Relaxed structures from a DFT study of the gas-phase silylation Al(CH3CH(CH3)O)(CH3)2 + Si2H6 → Al(CH3CH(CH3)O)(SiH3)(CH3) + SiH3CH3

They can include metastable forms and fragments. Learned potentials proposed many of the starting structures.

A free molecule (1 Al, 4 C, 13 H, 1 O and 1 Si atoms, singlet), relaxed in ωB97X-D3(BJ):
20
pbc="F F F"
Al -1.343 0.198 0.191
C -3.057 1.061 0.499
H -3.815 0.708 -0.221
H -3.445 0.814 1.503
H -2.993 2.158 0.419
C 1.625 0.072 -1.476
H 1.278 -0.946 -1.235
H 2.699 0.013 -1.716
H 1.09 0.419 -2.374
C 1.378 1.023 -0.307
H 1.786 2.015 -0.577
C 2.068 0.552 0.97
H 1.702 -0.449 1.258
H 1.862 1.25 1.796
H 3.159 0.489 0.832
O -0.007 1.203 -0.081
Si -1.052 -2.228 0.15
H -0.979 -2.727 -1.256
H 0.213 -2.66 0.815
H -2.169 -2.964 0.81

The products' complex (1 Al, 5 C, 19 H, 1 O and 2 Si atoms, singlet), relaxed in ωB97X-D3(BJ):
28
pbc="F F F"
Al -0.956 -0.555 0.814
C -1.408 0.796 -2.555
H -1.083 1.189 -3.532
H -1.113 1.505 -1.769
H -2.505 0.708 -2.57
C -2.833 -0.046 0.911
H -3.084 0.733 0.172
H -3.502 -0.906 0.741
H -3.079 0.361 1.907
C 2.092 1.754 -0.546
H 1.704 2.742 -0.247
H 1.771 1.558 -1.581
H 3.193 1.788 -0.525
C 1.557 0.679 0.393
H 1.958 -0.301 0.067
C 1.989 0.914 1.838
H 1.61 0.113 2.495
H 1.591 1.875 2.2
H 3.087 0.932 1.928
O 0.141 0.662 0.301
Si 0.021 -2.526 1.87
H 0.219 -2.353 3.341
H -0.81 -3.755 1.697
H 1.368 -2.841 1.303
Si -0.622 -0.858 -2.249
H -1.126 -1.479 -0.967
H -1.034 -1.856 -3.271
H 0.855 -0.834 -2.165
